Relaxed surfaces of CuZn2InS4 (I-42m)

Miller indices refer to the conventional cell with roughly a = 5.5 Å, c = 11.0 Å. A slab's termination, or an adsorbate's site, needn't be the most stable one. Unless it was free, the lattice is the bulk crystal's, which may come from another functional.

A (110) slab (5 Cu, 5 In, 20 S and 10 Zn atoms), relaxed in r2SCAN+rVV10 with the first 16 atoms held:
40
Lattice="6.6728 0 0 -2.2523 6.2812 0 0 0 31.731" pbc="T T F"
Cu 0 0 13.04
S -0.106 2.289 13.04
In 2.21 3.141 13.04
S 2.23 5.609 13.04
S -1.104 5.473 14.851
Zn 3.336 0 14.96
Zn -1.126 3.141 14.96
S 3.359 2.332 15.069
In 0 0 16.88
S 0.019 2.468 16.88
Cu 2.21 3.141 16.88
S 2.104 5.43 16.88
S 3.359 2.332 18.691
Zn 3.336 0 18.8
Zn -1.126 3.141 18.8
S -1.104 5.473 18.91
S 3.287 2.383 7.048
S -1.15 5.506 7.154
Zn 3.06 0.287 7.735
Zn 5.184 3.304 7.735
Cu 2.331 3.056 9.004
In 6.618 0.038 9.17
S 0.054 2.498 9.222
S 2.087 5.387 9.222
S 3.348 2.34 10.981
Zn -1.13 3.156 11.141
Zn 1.069 6.28 11.141
S -1.132 5.492 11.208
Cu 6.665 0.005 20.728
S -0.106 2.299 20.725
In 2.218 3.135 20.724
S 2.221 5.605 20.725
S -1.08 5.456 22.509
S 3.399 2.304 22.736
Zn -1.08 3.139 22.71
Zn 1.101 6.239 22.71
Cu 1.924 3.342 24.026
In 6.361 0.22 24.129
S -0.028 2.53 24.675
S 2.03 5.453 24.675
